Relaxed point defects in BiIn3S6 (P21/m)

Each is one defect in a periodic cell, named by the atoms that it adds and removes. Nearby atoms may have rearranged, and its site needn't be the most stable one. Unless it was free, the lattice is the bulk crystal's, which may come from another functional.

Cl in place of one S atom (Bi6ClIn18S35, charge +1), loosely relaxed in r2SCAN+rVV10:
60
Lattice="10.7044 0 -0.3258 0 11.6139 0 5.4156 0 10.9627" pbc="T T T"
In 9.263 4.829 0.087
In 9.263 8.725 0.087
In 9.24 0.963 0.171
S 6.744 0.978 0.502
S 6.783 4.84 0.515
S 6.783 8.717 0.513
S 1.16 0.963 1.236
S 1.067 4.829 1.204
S 1.067 8.712 1.204
In 6.608 2.9 2.149
In 6.623 6.78 2.13
In 6.608 10.663 2.141
S 9.16 2.892 2.356
S 9.174 6.773 2.372
S 9.158 10.654 2.354
S 4.155 2.939 2.643
S 4.156 10.613 2.633
S 4.191 6.774 2.724
In 2.83 0.968 3.497
In 3.128 4.84 3.95
In 3.131 8.715 3.945
S 6.92 0.971 4.289
Bi 9.555 0.966 4.272
S 12.084 2.903 4.267
S 6.955 4.832 4.312
Bi 9.613 4.848 4.264
S 12.133 6.779 4.348
S 6.954 8.723 4.311
Bi 9.612 8.7 4.265
S 12.086 10.648 4.265
Cl 3.987 0.965 6.07
S 9.168 6.778 6.34
Bi 6.553 2.926 6.385
S 9.195 2.892 6.357
S 3.976 4.765 6.363
Bi 6.534 6.778 6.356
S 3.973 8.792 6.359
Bi 6.552 10.626 6.384
S 9.195 10.654 6.357
In 12.856 2.987 6.656
In 13.033 6.772 6.736
In 12.848 10.563 6.657
S 12.081 0.97 7.931
S 11.934 4.867 8.015
S 11.937 8.676 8.013
S 6.943 0.972 8.296
S 6.956 4.848 8.287
S 6.953 8.71 8.286
In 9.529 0.96 8.435
In 9.49 4.852 8.531
In 9.488 8.688 8.519
S 15.129 2.861 9.532
S 15.087 6.777 9.48
S 15.132 10.688 9.525
S 9.397 2.869 10.107
S 9.399 10.664 10.105
S 9.348 6.774 10.172
In 6.925 2.91 10.575
In 6.879 6.77 10.607
In 6.928 10.63 10.577

Cl in place of one S atom (Bi6ClIn18S35, charge -1), loosely relaxed in r2SCAN+rVV10:
60
Lattice="10.7044 0 -0.3258 0 11.6139 0 5.4156 0 10.9627" pbc="T T T"
In 9.296 4.834 0.204
In 9.276 1.026 0.283
In 9.311 8.668 0.298
S 6.784 0.956 0.542
S 6.797 4.828 0.61
S 6.813 8.724 0.563
S 1.233 0.997 1.221
S 1.165 4.789 1.158
S 1.241 8.694 1.273
In 6.64 2.844 2.247
In 6.647 6.809 2.23
In 6.679 10.66 2.213
S 9.251 6.76 2.348
S 9.23 2.897 2.351
S 9.253 10.639 2.415
S 4.133 2.947 2.541
S 4.134 6.689 2.502
S 4.228 10.635 2.654
In 2.79 0.977 3.414
In 2.949 8.664 3.604
In 3.177 4.832 3.913
S 12.058 2.974 4.241
S 6.963 1.021 4.261
S 6.958 4.836 4.314
Bi 9.668 4.867 4.256
S 12.082 6.695 4.262
S 6.972 8.621 4.262
Bi 9.585 0.919 4.375
Bi 9.603 8.758 4.399
S 12.264 10.67 4.41
Cl 4.068 1.403 5.832
S 4.13 8.256 5.906
S 3.984 4.777 6.345
Bi 6.509 6.799 6.307
S 9.126 10.648 6.345
Bi 6.595 2.893 6.375
S 9.246 2.9 6.363
S 9.241 6.779 6.363
In 12.838 3.036 6.627
In 12.969 6.781 6.633
Bi 5.499 10.515 6.734
In 13.259 10.646 6.889
S 12.081 1.051 7.911
S 11.965 4.913 8.032
S 12.033 8.705 7.951
In 9.509 0.927 8.328
S 6.865 0.952 8.32
S 6.978 4.819 8.333
S 6.799 8.757 8.304
In 9.481 8.798 8.273
In 9.521 4.87 8.556
S 15.073 2.874 9.575
S 15.115 6.806 9.588
S 15.173 10.656 9.78
S 9.422 2.825 10.041
S 9.352 6.919 10.024
S 9.441 10.645 10.029
In 6.918 2.914 10.415
In 6.911 6.752 10.573
In 7.004 10.632 10.612

Cl in place of one S atom (Bi6ClIn18S35, atomic moments summing to 0.7 μB), relaxed in r2SCAN+rVV10:
60
Lattice="10.7044 0 -0.3258 0 11.6139 0 5.4156 0 10.9627" pbc="T T T"
In 9.254 0.949 0.113
In 9.241 4.841 0.102
In 9.247 8.696 0.106
S 6.765 0.97 0.49
S 6.755 4.831 0.516
S 6.765 8.709 0.505
S 1.062 0.967 1.14
S 1.072 4.813 1.15
S 1.068 8.705 1.189
In 6.625 2.892 2.145
In 6.604 6.778 2.138
In 6.605 10.648 2.135
S 9.162 10.653 2.346
S 9.185 2.895 2.358
S 9.162 6.748 2.369
S 4.146 6.744 2.601
S 4.186 2.875 2.726
S 4.15 10.666 2.659
In 3.092 8.688 3.824
In 3.069 4.83 3.897
In 3.093 0.965 3.985
S 6.958 0.957 4.301
Bi 9.634 0.954 4.271
S 6.991 4.824 4.317
Bi 9.658 4.834 4.285
S 12.082 6.793 4.274
S 6.928 8.699 4.262
Bi 9.603 8.701 4.269
S 12.099 10.632 4.309
S 12.152 2.901 4.433
S 4.047 8.635 6.216
Bi 6.541 2.918 6.327
S 4.082 4.969 6.257
Bi 6.527 6.771 6.346
S 9.219 6.793 6.325
Bi 6.485 10.613 6.322
S 3.999 0.826 6.396
S 9.183 2.855 6.37
S 9.199 10.653 6.369
In 13.121 10.506 6.631
In 12.987 6.791 6.661
In 13.296 3.001 6.835
Cl 11.822 0.892 7.923
S 11.971 4.884 7.969
S 12.02 8.74 8.002
S 6.814 0.955 8.286
S 6.982 4.829 8.269
S 6.937 8.71 8.284
In 9.507 8.715 8.428
In 9.314 0.934 8.48
In 9.533 4.832 8.503
S 15.015 2.903 9.463
S 15.088 6.771 9.485
S 15.047 10.624 9.483
S 9.378 2.863 10.108
S 9.372 6.795 10.097
S 9.354 10.629 10.109
In 6.874 2.897 10.499
In 6.867 10.621 10.538
In 6.896 6.778 10.551

One interstitial Cl atom (Bi6ClIn18S36, charge -1), relaxed in r2SCAN+rVV10:
61
Lattice="10.7044 0 -0.3258 0 11.6139 0 5.4156 0 10.9627" pbc="T T T"
In 9.187 0.98 0.038
In 9.184 4.829 0.036
S 6.704 1.003 0.504
S 6.706 4.822 0.512
S 6.588 8.712 0.465
S 0.415 8.713 0.788
S 0.975 4.889 0.95
S 0.979 0.923 0.955
Cl 3.275 8.726 1.534
In 6.695 10.662 2.05
In 6.707 6.774 2.066
In 6.669 2.909 2.212
S 9.237 2.899 2.291
S 9.203 6.724 2.368
S 9.189 10.69 2.366
S 4.148 2.905 2.637
S 4.764 6.674 3.581
S 4.773 10.753 3.586
In 3.179 8.713 3.955
In 3.166 1.056 4.054
In 3.167 4.757 4.059
Bi 9.731 0.949 4.285
S 7.103 1.118 4.334
S 7.097 4.697 4.332
Bi 9.728 4.835 4.284
S 12.24 6.734 4.323
S 7.148 8.706 4.283
Bi 9.754 8.697 4.313
S 12.239 10.698 4.313
S 12.163 2.909 4.443
Bi 6.463 6.75 6.091
Bi 6.46 10.668 6.083
S 9.205 6.75 6.282
S 9.203 10.664 6.277
S 4.069 1.057 6.416
Bi 6.58 2.904 6.374
S 9.25 2.903 6.418
S 4.07 4.753 6.421
S 4.039 8.712 6.416
In 13.134 6.739 6.807
In 13.134 10.684 6.805
In 13.097 2.905 6.919
S 11.897 8.712 7.877
S 11.919 0.952 7.977
S 11.923 4.858 7.984
S 6.969 8.71 8.193
S 6.932 0.928 8.259
S 6.936 4.879 8.262
In 9.471 0.98 8.46
In 9.475 4.812 8.471
In 9.491 8.697 8.547
S 14.798 6.635 9.167
S 14.797 10.795 9.162
S 14.909 2.906 9.381
S 9.333 2.893 10.126
S 9.301 6.724 10.115
S 9.306 10.683 10.104
In 6.809 2.905 10.344
In 6.737 6.839 10.281
In 6.747 10.589 10.291
In 14.262 8.718 10.395
